Relaxed structures from a DFT study of an O vacancy near the interface of Al2O3 on GaN(0001)

They can include metastable forms and reference structures, such as a clean host or a free molecule. Learned potentials proposed many of the starting structures, and made any amorphous part.

A reaction's end (Al52Ga75H5N75O78, charge +1), relaxed in r2SCAN:
285
Lattice="11.4785 0 0 -0.4415 11.47 0 -0.3313 -0.3754 23.6772" pbc="T T T"
N 2.542 3.995 0.043
N 7.883 5.501 0.046
N 0.799 10.085 0.038
N 8.761 2.46 0.127
N 10.97 4.783 0.142
N 6.968 8.559 0.147
N 6.546 0.18 0.227
N 0.342 1.687 0.194
N 4.754 6.272 0.168
N 1.694 7.063 0.246
N 3.913 9.379 0.171
N 10.054 7.833 0.296
N 9.16 10.893 0.279
Ga 5.17 1.484 0.679
Ga 2.156 2.201 0.711
Ga 7.376 3.744 0.69
Ga 4.317 4.477 0.75
Ga 2.548 10.625 0.75
Ga 10.489 3.008 0.794
Ga 1.247 5.242 0.799
Ga 9.591 6.008 0.822
Ga 6.567 6.754 0.775
Ga 3.49 7.584 0.816
Ga 0.35 8.354 0.842
Ga 5.676 9.833 0.826
Ga 10.969 11.336 0.803
Ga 8.308 0.733 0.859
Ga 8.69 9.088 0.889
N 5.187 1.446 2.658
N 2.114 2.206 2.671
N 10.506 2.974 2.734
N 7.398 3.731 2.676
N 4.309 4.491 2.704
N 1.238 5.263 2.737
N 6.535 6.789 2.73
N 3.441 7.568 2.749
N 2.543 10.625 2.705
N 10.956 11.375 2.74
N 8.29 0.694 2.78
N 9.617 6.016 2.762
N 0.358 8.33 2.77
N 8.725 9.093 2.807
N 5.651 9.858 2.758
Ga 3.434 0.939 3.344
Ga 5.641 3.218 3.336
Ga 6.509 0.187 3.371
Ga 0.356 1.696 3.366
Ga 8.727 2.485 3.379
Ga 2.553 3.978 3.366
Ga 10.95 4.752 3.393
Ga 7.843 5.502 3.368
Ga 4.766 6.276 3.356
Ga 1.679 7.045 3.394
Ga 10.061 7.806 3.397
Ga 6.957 8.571 3.409
Ga 3.873 9.36 3.375
Ga 0.798 10.112 3.404
Ga 9.18 10.885 3.404
N 6.513 0.181 5.317
N 3.421 0.934 5.3
N 0.344 1.69 5.319
N 8.733 2.469 5.331
N 5.639 3.223 5.291
N 2.538 3.981 5.319
N 10.941 4.748 5.341
N 7.844 5.514 5.316
N 4.756 6.288 5.308
N 1.663 7.04 5.339
N 10.059 7.807 5.342
N 6.961 8.587 5.349
N 3.865 9.355 5.322
N 0.781 10.102 5.343
N 9.178 10.88 5.347
Ga 4.314 4.499 5.928
Ga 11.386 -0.09 5.99
Ga 8.282 0.679 5.968
Ga 5.182 1.447 5.95
Ga 2.101 2.198 5.973
Ga 10.503 2.961 5.977
Ga 7.399 3.736 5.959
Ga 1.222 5.26 5.987
Ga 9.606 6.022 5.967
Ga 6.526 6.794 5.954
Ga 3.43 7.565 5.953
Ga 0.342 8.318 5.987
Ga 8.741 9.089 5.978
Ga 5.631 9.87 5.965
Ga 2.541 10.626 5.972
N -0.086 -0.105 7.942
N 8.279 0.665 7.921
N 5.165 1.45 7.896
N 2.086 2.194 7.933
N 10.503 2.949 7.935
N 7.398 3.735 7.91
N 4.308 4.509 7.87
N 9.596 6.017 7.916
N 6.531 6.811 7.898
N 3.42 7.57 7.901
N 0.339 8.307 7.939
N 8.755 9.086 7.925
N 5.624 9.883 7.913
N 2.524 10.622 7.918
N 1.207 5.258 7.955
Ga 8.723 2.448 8.541
Ga 5.619 3.229 8.515
Ga 2.563 3.978 8.529
Ga 4.76 6.296 8.492
Ga 6.968 8.614 8.517
Ga 3.855 9.36 8.539
Ga 6.497 0.206 8.567
Ga 3.415 0.922 8.573
Ga 0.33 1.661 8.609
Ga 10.894 4.744 8.571
Ga 7.833 5.525 8.558
Ga 1.67 7.054 8.572
Ga 10.057 7.783 8.583
Ga 0.781 10.078 8.607
Ga 9.183 10.875 8.576
N 4.769 6.316 10.419
N 6.457 0.263 10.524
N 3.383 0.913 10.529
N 8.717 2.45 10.48
N 5.604 3.247 10.451
N 2.587 3.975 10.486
N 10.862 4.737 10.546
N 7.801 5.527 10.523
N 10.057 7.747 10.538
N 6.975 8.664 10.451
N 3.843 9.375 10.481
N 9.2 10.882 10.523
N 0.314 1.624 10.598
N 1.689 7.027 10.557
N 0.791 10.014 10.572
Ga 7.372 3.715 11.048
Ga 1.21 5.214 10.984
Ga 2.092 2.203 11.132
Ga 10.455 2.922 11.126
Ga 4.352 4.558 11.076
Ga 6.501 6.867 11.068
Ga 3.479 7.588 11.082
Ga 8.762 9.105 11.088
Ga 5.621 9.925 11.057
Ga 8.264 0.666 11.178
Ga 5.098 1.528 11.191
Ga 0.327 8.232 11.247
Ga 2.523 10.604 11.206
Ga 9.526 6.013 11.268
Ga -0.525 11.262 11.287
H 8.309 0.599 12.709
O 1.095 5.016 12.818
O 6.581 7.369 12.839
O 7.276 3.348 12.873
O 4.739 4.779 12.938
O 3.885 7.53 12.887
O 9.066 8.96 12.919
O 5.344 10.002 12.878
O 4.638 2.01 12.989
O 1.818 2.407 12.959
O 10.383 2.999 13.071
O 9.032 6.121 13.136
O -0.248 10.677 13.08
O 2.558 10.834 13.101
O 0.216 7.838 13.154
Al 0.542 3.544 13.717
Al 8.143 7.665 13.657
Al 5.59 3.334 13.77
Al 5.312 8.386 13.797
Al 8.708 2.908 13.877
Al 4.03 6.094 13.907
Al 0.839 6.364 13.92
Al 4.165 10.865 13.944
Al 10.563 9.192 14.058
Al 2.965 2.339 14.336
Al 1.118 11.11 14.303
O 8.614 1.326 14.727
O 2.434 6.181 14.742
O -0.277 5.261 14.85
O 6.962 8.62 14.849
Al 9.36 5.731 14.907
O 5.492 0.494 15.003
O 4.14 3.532 15.049
O 4.275 9.414 14.974
O 0.383 0.788 15.098
O 5.075 6.857 15.075
O 9.626 7.627 15.095
O 3.013 0.753 15.236
O 6.659 2.98 15.226
O 1.424 3.136 15.238
O 8.963 4.026 15.175
O 0.696 9.592 15.233
O 9.427 10.259 15.214
Al 10.116 0.518 15.319
Al 6.99 1.181 15.577
O 7.533 5.95 15.699
Al 7.941 9.659 15.93
Al 6.496 7.328 16.128
Al 7.45 4.226 16.284
Al 0.608 2.053 16.439
Al 4.442 0.863 16.514
Al 2.471 6.508 16.475
Al -0.101 5.152 16.645
O 7.222 11.11 16.551
O 10.322 1.58 16.73
Al 4.098 9.169 16.659
Al 4.286 3.909 16.768
O 0.765 6.656 16.836
O 2.648 8.211 16.833
Al 0.955 8.936 16.857
O 9.763 5.847 16.971
Al 9.588 7.63 16.992
O 7.955 8.304 17.087
O 6.107 1.459 17.206
O 3.736 2.343 17.44
O 5.89 4.49 17.373
O 3.181 5.2 17.428
O 5.343 8.066 17.362
O 10.736 8.901 17.429
O 0.205 3.616 17.47
O 3.973 10.757 17.457
H 1.33 1.129 17.822
O 8.512 3.839 17.772
Al 9.526 2.449 18.002
Al 7.115 0.384 18.069
O 1.548 9.778 18.453
O 8.503 1.178 18.733
Al 9.069 5.388 18.684
O 9.678 7.242 19.025
Al 5.079 7.679 19.07
Al 10.248 9.278 19.109
Al 1.538 -0.133 19.206
Al 3.538 2.372 19.227
Al 5.944 4.672 19.18
Al 4.06 10.642 19.333
O 5.884 10.818 19.256
O -0.626 11.024 19.255
O 10.638 2.185 19.401
Al 0.327 3.522 19.366
O 2.186 3.597 19.391
O 10.725 4.982 19.39
Al 2.923 5.321 19.36
O 4.658 6 19.404
O 3.743 8.801 19.436
O 8.683 10.143 19.378
O 3.262 0.592 19.476
O 1.652 6.617 19.454
Al 9.873 0.498 19.666
O 4.984 3.269 19.748
O 7.561 5.233 19.709
Al 1.939 8.416 19.656
Al -0.217 6.675 19.83
O 6.502 8.113 19.941
Al 7.101 9.713 19.87
O 0.106 8.499 20.087
O 1.563 -0.311 21.129
O 0.532 3.65 21.285
O 3.073 5.124 21.278
O 3.927 10.651 21.277
O 9.372 0.647 21.403
O 6.781 2.05 21.381
O 3.417 2.254 21.427
O 2.037 8.63 21.472
Al 5.341 2.962 21.633
O 8.985 3.859 21.576
O 5.84 4.798 21.573
O 10.77 6.306 21.557
O 7.235 9.784 21.639
Al 3.121 0.44 21.725
Al 7.629 5.151 21.672
O 8.024 6.937 21.73
O 4.831 7.65 21.733
O 10.025 9.262 21.742
Al 2.24 3.639 21.83
Al 0.467 9.563 21.78
Al 8.392 2.135 21.927
Al 6.635 8.085 21.892
Al 10.617 4.52 21.955
Al 4.49 5.904 21.99
Al 3.663 9.011 21.993
Al 8.771 10.489 22.139
Al 9.628 7.529 22.153
H 6.264 -0.217 22.884
H -0.022 1.293 22.851
H 1.36 6.719 22.903
N 5.269 2.869 23.644
N 3.091 0.522 23.65

A reaction's end (Al52Ga75H5N75O78, charge +1), relaxed in r2SCAN:
285
Lattice="11.4785 0 0 -0.4415 11.47 0 -0.3313 -0.3754 23.6772" pbc="T T T"
N 7.881 5.505 0.047
N 0.793 10.105 0.018
N 8.754 2.466 0.136
N 2.538 4.007 0.066
N 10.969 4.792 0.139
N 6.54 0.183 0.223
N 0.334 1.696 0.192
N 4.753 6.277 0.16
N 1.693 7.072 0.244
N 6.966 8.558 0.151
N 3.907 9.382 0.176
N 10.056 7.837 0.293
N 9.153 10.888 0.301
Ga 5.154 1.486 0.656
Ga 2.153 2.203 0.704
Ga 7.367 3.749 0.69
Ga 2.543 10.64 0.735
Ga 10.486 3.017 0.793
Ga 4.316 4.484 0.752
Ga 1.241 5.254 0.807
Ga 9.59 6.011 0.821
Ga 6.562 6.755 0.776
Ga 3.489 7.587 0.815
Ga 0.352 8.37 0.831
Ga 5.672 9.836 0.825
Ga 10.967 11.345 0.804
Ga 8.299 0.737 0.865
Ga 8.688 9.08 0.897
N 5.183 1.45 2.644
N 2.114 2.21 2.666
N 10.508 2.98 2.733
N 7.397 3.736 2.676
N 4.311 4.497 2.706
N 1.236 5.271 2.742
N 6.534 6.793 2.73
N 3.442 7.572 2.748
N 2.542 10.633 2.695
N 10.956 11.381 2.74
N 8.288 0.698 2.783
N 9.619 6.021 2.761
N 0.36 8.339 2.763
N 8.726 9.094 2.813
N 5.651 9.862 2.757
Ga 3.434 0.944 3.34
Ga 5.64 3.219 3.332
Ga 6.505 0.193 3.366
Ga 0.358 1.702 3.366
Ga 8.729 2.491 3.377
Ga 2.554 3.982 3.363
Ga 10.95 4.757 3.396
Ga 7.843 5.506 3.367
Ga 4.765 6.281 3.358
Ga 1.679 7.053 3.394
Ga 10.066 7.81 3.396
Ga 6.957 8.574 3.409
Ga 3.871 9.366 3.369
Ga 0.8 10.12 3.403
Ga 9.181 10.889 3.403
N 6.515 0.186 5.313
N 3.425 0.939 5.297
N 0.35 1.695 5.319
N 8.74 2.473 5.328
N 5.642 3.225 5.289
N 2.542 3.985 5.317
N 10.946 4.752 5.344
N 7.849 5.519 5.314
N 4.758 6.292 5.309
N 1.666 7.045 5.339
N 10.066 7.811 5.341
N 6.965 8.591 5.348
N 3.867 9.36 5.318
N 0.787 10.109 5.343
N 9.185 10.884 5.347
Ga 4.316 4.501 5.926
Ga 11.392 -0.083 5.993
Ga 8.287 0.684 5.961
Ga 5.186 1.45 5.95
Ga 2.106 2.203 5.974
Ga 10.51 2.964 5.98
Ga 7.405 3.739 5.952
Ga 1.228 5.263 5.988
Ga 9.612 6.026 5.966
Ga 6.529 6.797 5.951
Ga 3.434 7.571 5.952
Ga 0.348 8.324 5.987
Ga 8.746 9.094 5.974
Ga 5.633 9.873 5.959
Ga 2.547 10.633 5.974
N -0.075 -0.096 7.948
N 8.289 0.67 7.912
N 5.173 1.451 7.897
N 2.096 2.199 7.934
N 10.516 2.95 7.939
N 7.409 3.738 7.899
N 4.311 4.511 7.869
N 9.606 6.021 7.914
N 6.537 6.813 7.894
N 3.426 7.575 7.902
N 0.348 8.313 7.939
N 8.763 9.09 7.922
N 5.629 9.883 7.907
N 2.534 10.63 7.922
N 1.217 5.26 7.958
Ga 8.733 2.452 8.536
Ga 5.631 3.235 8.506
Ga 2.57 3.977 8.54
Ga 7.84 5.526 8.549
Ga 4.765 6.298 8.488
Ga 6.975 8.615 8.509
Ga 3.862 9.365 8.541
Ga 6.51 0.204 8.555
Ga 3.422 0.932 8.584
Ga 0.348 1.67 8.624
Ga 10.903 4.747 8.57
Ga 1.676 7.056 8.572
Ga 10.066 7.788 8.578
Ga 0.793 10.084 8.607
Ga 9.19 10.88 8.571
N 5.624 3.256 10.434
N 4.774 6.316 10.414
N 6.986 8.661 10.442
N 6.486 0.249 10.507
N 3.396 0.928 10.542
N 8.73 2.454 10.475
N 2.595 3.973 10.503
N 10.872 4.741 10.545
N 7.809 5.531 10.511
N 10.069 7.753 10.534
N 3.85 9.377 10.487
N 9.209 10.886 10.519
N 0.342 1.637 10.624
N 1.694 7.028 10.558
N 0.805 10.021 10.572
Ga 7.385 3.72 11.047
Ga 1.218 5.213 10.992
Ga 10.466 2.927 11.129
Ga 4.367 4.554 11.073
Ga 6.507 6.865 11.055
Ga 3.484 7.585 11.082
Ga 8.769 9.107 11.076
Ga 5.634 9.92 11.052
Ga 8.278 0.672 11.171
Ga 5.144 1.522 11.17
Ga 2.118 2.215 11.202
Ga 0.339 8.239 11.241
Ga 2.537 10.619 11.208
Ga 9.532 6.015 11.252
Ga -0.516 11.271 11.273
H 8.327 0.642 12.709
O 1.088 5.02 12.826
O 6.573 7.366 12.827
O 4.798 1.927 12.948
O 7.301 3.379 12.877
O 4.722 4.755 12.936
O 3.867 7.503 12.889
O 9.062 8.955 12.91
O 5.356 9.98 12.877
O 1.826 2.459 13.05
O 10.371 3 13.069
O 9.016 6.113 13.114
O -0.254 10.689 13.064
O 2.563 10.868 13.111
O 0.222 7.858 13.163
Al 8.133 7.659 13.639
Al 5.588 3.304 13.748
Al 0.484 3.58 13.775
Al 5.293 8.358 13.794
Al 8.709 2.889 13.872
Al 4 6.065 13.916
Al 0.824 6.369 13.918
Al 4.187 10.862 13.921
Al 10.562 9.204 14.029
Al 1.107 11.175 14.271
Al 2.81 2.431 14.54
O 8.624 1.334 14.783
O -0.311 5.231 14.809
O 2.403 6.19 14.765
Al 9.331 5.705 14.873
O 6.96 8.592 14.855
O 5.458 0.472 15.033
O 0.336 0.85 15.04
O 4.247 9.395 14.962
O 4.113 3.557 15.05
O 5.072 6.836 15.057
O 9.645 7.59 15.069
O 6.64 2.972 15.227
O 8.983 3.989 15.187
O 0.694 9.687 15.231
O 9.419 10.219 15.203
Al 10.105 0.476 15.325
O 2.943 0.808 15.297
O 1.318 3.179 15.377
Al 6.965 1.172 15.588
O 7.533 5.92 15.664
Al 7.929 9.636 15.937
Al 6.485 7.289 16.113
Al 7.466 4.196 16.296
Al 4.422 0.854 16.53
Al 2.397 6.456 16.517
Al 0.676 1.853 16.596
Al -0.172 4.952 16.601
Al 4.05 9.13 16.648
O 7.208 11.085 16.558
Al 4.336 3.934 16.773
O 2.542 8.197 16.832
O 10.356 1.204 16.925
Al 9.627 7.576 16.92
Al 0.985 9.159 16.872
O 9.737 5.798 16.969
O 0.759 6.328 16.985
O 8 8.277 17.087
O 6.095 1.45 17.21
O 5.324 8.042 17.342
O 3.761 2.373 17.422
O 5.932 4.506 17.386
O 3.261 5.226 17.441
O 10.783 8.844 17.406
O 3.957 10.731 17.446
O -0.109 3.411 17.5
O 8.524 3.768 17.771
Al 9.631 2.425 17.992
H 11.035 -0.081 18.053
Al 7.113 0.389 18.069
O 1.553 9.883 18.458
Al 9.084 5.324 18.677
O 8.478 1.186 18.755
Al 1.583 0.083 19.041
O 9.706 7.233 19.03
O -0.699 11.065 18.978
Al 5.076 7.683 19.063
Al 10.164 9.097 19.083
Al 3.501 2.407 19.195
Al 5.949 4.682 19.201
O 2.152 3.656 19.333
Al 4.072 10.644 19.33
O 5.893 10.809 19.251
Al 0.314 3.445 19.414
O 10.739 4.948 19.415
Al 2.925 5.346 19.36
O 4.67 6.014 19.436
O 3.738 8.81 19.404
O 8.708 10.116 19.438
O 3.369 0.623 19.514
O 10.582 2.142 19.53
O 1.683 6.667 19.487
Al 1.931 8.477 19.64
Al 9.78 0.511 19.73
O 4.955 3.293 19.743
O 7.582 5.222 19.705
Al -0.168 6.648 19.81
O 6.504 8.11 19.933
Al 7.094 9.71 19.887
O 0.099 8.539 20.057
O 1.481 -0.254 21.022
O 0.541 3.633 21.309
O 3.066 5.129 21.284
O 3.916 10.644 21.278
O 6.772 2.068 21.378
O 3.39 2.287 21.429
O 9.339 0.62 21.451
O 10.793 6.315 21.547
O 2.023 8.687 21.457
Al 3.09 0.455 21.646
Al 5.321 2.97 21.619
O 8.986 3.864 21.59
O 5.845 4.808 21.562
Al 7.634 5.153 21.674
O 8.03 6.941 21.726
O 4.823 7.664 21.732
O 10.02 9.265 21.74
Al 0.458 9.608 21.748
O 7.215 9.778 21.652
Al 8.377 2.148 21.942
Al 2.24 3.654 21.865
Al 10.623 4.525 21.948
Al 6.628 8.076 21.9
Al 4.488 5.912 21.977
Al 3.653 9.023 22.003
Al 9.641 7.524 22.15
Al 8.75 10.462 22.173
H -0.025 1.302 22.848
H 6.261 -0.219 22.88
H 1.357 6.722 22.901
N 3.074 0.527 23.609
N 5.261 2.876 23.637

A reaction's end (Al52Ga75H5N75O78, charge +1), relaxed in HSE06:
285
Lattice="11.4785 0 0 -0.4415 11.47 0 -0.3313 -0.3754 23.6772" pbc="T T T"
N 2.542 3.995 0.044
N 7.884 5.501 0.05
N 0.8 10.085 0.042
N 8.763 2.46 0.133
N 10.972 4.783 0.143
N 6.969 8.56 0.149
N 6.547 0.18 0.233
N 0.343 1.688 0.201
N 4.754 6.273 0.168
N 3.913 9.379 0.17
N 1.695 7.064 0.252
N 10.055 7.833 0.294
N 9.162 10.893 0.276
Ga 5.171 1.484 0.68
Ga 2.157 2.202 0.713
Ga 7.377 3.744 0.689
Ga 4.316 4.479 0.748
Ga 2.549 10.626 0.749
Ga 10.491 3.009 0.798
Ga 1.247 5.243 0.801
Ga 9.592 6.009 0.82
Ga 6.567 6.755 0.774
Ga 3.49 7.585 0.817
Ga 0.35 8.354 0.844
Ga 5.675 9.834 0.827
Ga 10.97 11.336 0.805
Ga 8.309 0.731 0.861
Ga 8.692 9.088 0.886
N 5.187 1.447 2.659
N 2.116 2.207 2.672
N 10.507 2.975 2.737
N 7.398 3.732 2.676
N 4.31 4.493 2.704
N 1.238 5.264 2.738
N 6.535 6.79 2.729
N 2.544 10.627 2.704
N 10.956 11.376 2.742
N 8.291 0.694 2.781
N 9.618 6.018 2.761
N 3.442 7.57 2.75
N 0.358 8.331 2.771
N 8.726 9.094 2.805
N 5.65 9.859 2.759
Ga 3.435 0.939 3.345
Ga 5.641 3.22 3.335
Ga 6.51 0.188 3.371
Ga 0.357 1.697 3.367
Ga 8.728 2.486 3.379
Ga 2.554 3.979 3.367
Ga 10.95 4.754 3.393
Ga 7.843 5.503 3.366
Ga 4.766 6.278 3.356
Ga 1.679 7.046 3.395
Ga 10.061 7.808 3.396
Ga 6.958 8.572 3.407
Ga 3.873 9.361 3.375
Ga 0.799 10.113 3.404
Ga 9.181 10.885 3.405
N 6.513 0.183 5.316
N 3.422 0.936 5.3
N 0.345 1.692 5.319
N 8.733 2.471 5.33
N 5.639 3.225 5.291
N 2.539 3.983 5.32
N 10.942 4.75 5.341
N 7.844 5.516 5.314
N 4.756 6.29 5.308
N 1.664 7.042 5.339
N 10.059 7.809 5.341
N 6.962 8.588 5.347
N 3.865 9.356 5.323
N 0.782 10.105 5.343
N 9.179 10.881 5.348
Ga 5.183 1.449 5.949
Ga 4.314 4.501 5.927
Ga 11.387 -0.088 5.99
Ga 8.282 0.681 5.966
Ga 2.102 2.2 5.973
Ga 10.504 2.963 5.976
Ga 7.399 3.738 5.956
Ga 1.223 5.261 5.987
Ga 9.607 6.024 5.966
Ga 6.526 6.796 5.952
Ga 3.431 7.566 5.952
Ga 0.343 8.32 5.986
Ga 8.741 9.091 5.976
Ga 5.631 9.872 5.963
Ga 2.542 10.628 5.972
N -0.085 -0.102 7.941
N 8.279 0.668 7.919
N 5.166 1.452 7.895
N 2.087 2.198 7.933
N 10.505 2.952 7.933
N 7.397 3.739 7.906
N 4.307 4.511 7.87
N 9.597 6.019 7.914
N 6.531 6.813 7.897
N 3.421 7.572 7.902
N 0.34 8.31 7.938
N 8.755 9.088 7.924
N 5.624 9.885 7.911
N 2.525 10.625 7.918
N 1.208 5.261 7.954
Ga 8.724 2.453 8.535
Ga 5.619 3.233 8.512
Ga 2.562 3.981 8.529
Ga 4.76 6.298 8.492
Ga 6.968 8.617 8.514
Ga 3.855 9.363 8.538
Ga 6.497 0.207 8.564
Ga 3.415 0.926 8.572
Ga 0.331 1.665 8.609
Ga 10.895 4.747 8.569
Ga 7.833 5.527 8.555
Ga 1.67 7.056 8.57
Ga 10.057 7.786 8.58
Ga 0.782 10.081 8.605
Ga 9.183 10.877 8.573
N 5.604 3.252 10.447
N 4.771 6.316 10.418
N 6.975 8.669 10.447
N 6.458 0.264 10.521
N 3.382 0.918 10.528
N 8.718 2.458 10.472
N 2.586 3.98 10.487
N 10.862 4.742 10.544
N 7.8 5.53 10.52
N 10.058 7.751 10.535
N 3.842 9.378 10.48
N 9.201 10.884 10.52
N 0.315 1.628 10.599
N 1.69 7.029 10.556
N 0.793 10.015 10.57
Ga 7.37 3.718 11.046
Ga 1.209 5.217 10.986
Ga 2.093 2.209 11.136
Ga 10.454 2.927 11.124
Ga 4.353 4.559 11.079
Ga 6.503 6.872 11.064
Ga 3.481 7.589 11.079
Ga 8.763 9.107 11.084
Ga 5.619 9.927 11.056
Ga 8.266 0.674 11.164
Ga 5.101 1.532 11.187
Ga 0.328 8.233 11.246
Ga 2.525 10.61 11.204
Ga 9.524 6.017 11.262
Ga -0.524 11.263 11.28
H 8.32 0.631 12.701
O 1.084 5.02 12.82
O 6.586 7.378 12.834
O 7.272 3.352 12.87
O 4.726 4.774 12.945
O 3.888 7.527 12.882
O 9.071 8.959 12.915
O 5.337 9.998 12.877
O 4.651 2.004 12.98
O 1.821 2.42 12.965
O 10.378 3.003 13.067
O 9.03 6.128 13.133
O -0.244 10.676 13.074
O 2.558 10.838 13.103
O 0.219 7.839 13.156
Al 0.533 3.548 13.717
Al 8.146 7.668 13.654
Al 5.583 3.326 13.77
Al 5.312 8.383 13.795
Al 8.699 2.907 13.875
Al 4.028 6.099 13.908
Al 0.832 6.364 13.926
Al 4.163 10.859 13.945
Al 10.565 9.195 14.052
Al 1.113 11.113 14.3
Al 2.946 2.343 14.357
O 8.611 1.325 14.724
O 2.431 6.184 14.744
O -0.286 5.26 14.848
O 6.967 8.619 14.846
Al 9.351 5.733 14.905
O 5.482 0.49 15.003
O 4.276 9.41 14.975
O 0.374 0.789 15.09
O 4.137 3.52 15.058
O 5.08 6.864 15.066
O 9.622 7.625 15.095
O 3.002 0.758 15.245
O 6.659 2.977 15.223
O 1.404 3.134 15.243
O 8.956 4.028 15.169
O 0.693 9.601 15.235
O 9.429 10.257 15.206
Al 10.109 0.515 15.315
Al 6.985 1.176 15.572
O 7.528 5.947 15.705
Al 7.949 9.653 15.923
Al 6.499 7.331 16.121
Al 7.452 4.222 16.285
Al 0.597 2.04 16.438
Al 4.442 0.858 16.514
Al 2.456 6.495 16.482
O 7.229 11.105 16.539
Al -0.116 5.132 16.642
O 10.32 1.561 16.732
Al 4.091 9.157 16.658
Al 4.294 3.899 16.776
O 2.631 8.206 16.828
O 0.762 6.615 16.853
Al 0.957 8.963 16.86
O 9.755 5.841 16.97
Al 9.59 7.623 16.991
O 7.959 8.303 17.081
O 6.111 1.444 17.199
O 5.896 4.478 17.381
O 3.192 5.197 17.431
O 5.339 8.057 17.36
O 10.742 8.894 17.43
O 3.746 2.336 17.451
O 0.178 3.597 17.472
O 3.969 10.747 17.456
H 1.327 1.125 17.826
O 8.519 3.831 17.77
Al 9.538 2.445 18
Al 7.125 0.374 18.058
O 1.547 9.779 18.457
O 8.51 1.17 18.725
Al 9.071 5.379 18.683
O 9.684 7.236 19.018
Al 5.078 7.679 19.072
Al 10.252 9.274 19.11
Al 1.538 -0.139 19.22
Al 3.536 2.372 19.236
Al 5.945 4.67 19.186
O 5.887 10.814 19.248
Al 4.058 10.637 19.328
O -0.626 11.019 19.262
O 10.637 2.178 19.407
Al 0.324 3.517 19.367
O 2.182 3.597 19.389
O 10.726 4.977 19.389
Al 2.927 5.317 19.361
O 4.662 6 19.407
O 3.74 8.798 19.434
O 8.687 10.136 19.388
O 3.259 0.588 19.48
O 1.657 6.616 19.46
Al 9.872 0.493 19.666
O 7.565 5.224 19.71
Al 1.938 8.413 19.658
O 4.979 3.273 19.758
Al -0.216 6.67 19.823
O 6.496 8.119 19.945
Al 7.102 9.714 19.875
O 0.107 8.494 20.088
O 1.563 -0.315 21.133
O 0.534 3.653 21.285
O 3.079 5.118 21.278
O 3.925 10.647 21.273
O 9.366 0.645 21.404
O 6.784 2.065 21.39
O 3.411 2.25 21.424
O 2.035 8.631 21.471
Al 5.344 2.971 21.638
O 8.988 3.859 21.586
O 5.844 4.802 21.576
O 10.765 6.304 21.552
O 7.237 9.781 21.641
Al 3.121 0.436 21.723
Al 7.632 5.149 21.676
O 8.022 6.936 21.731
O 4.83 7.651 21.736
O 10.03 9.26 21.745
Al 2.241 3.639 21.83
Al 0.468 9.561 21.783
Al 8.393 2.137 21.934
Al 6.635 8.084 21.895
Al 10.618 4.521 21.956
Al 4.492 5.903 21.989
Al 3.661 9.011 21.991
Al 8.774 10.485 22.136
Al 9.629 7.527 22.151
H 6.267 -0.22 22.892
H -0.023 1.294 22.86
H 1.359 6.72 22.911
N 5.268 2.87 23.648
N 3.092 0.523 23.651
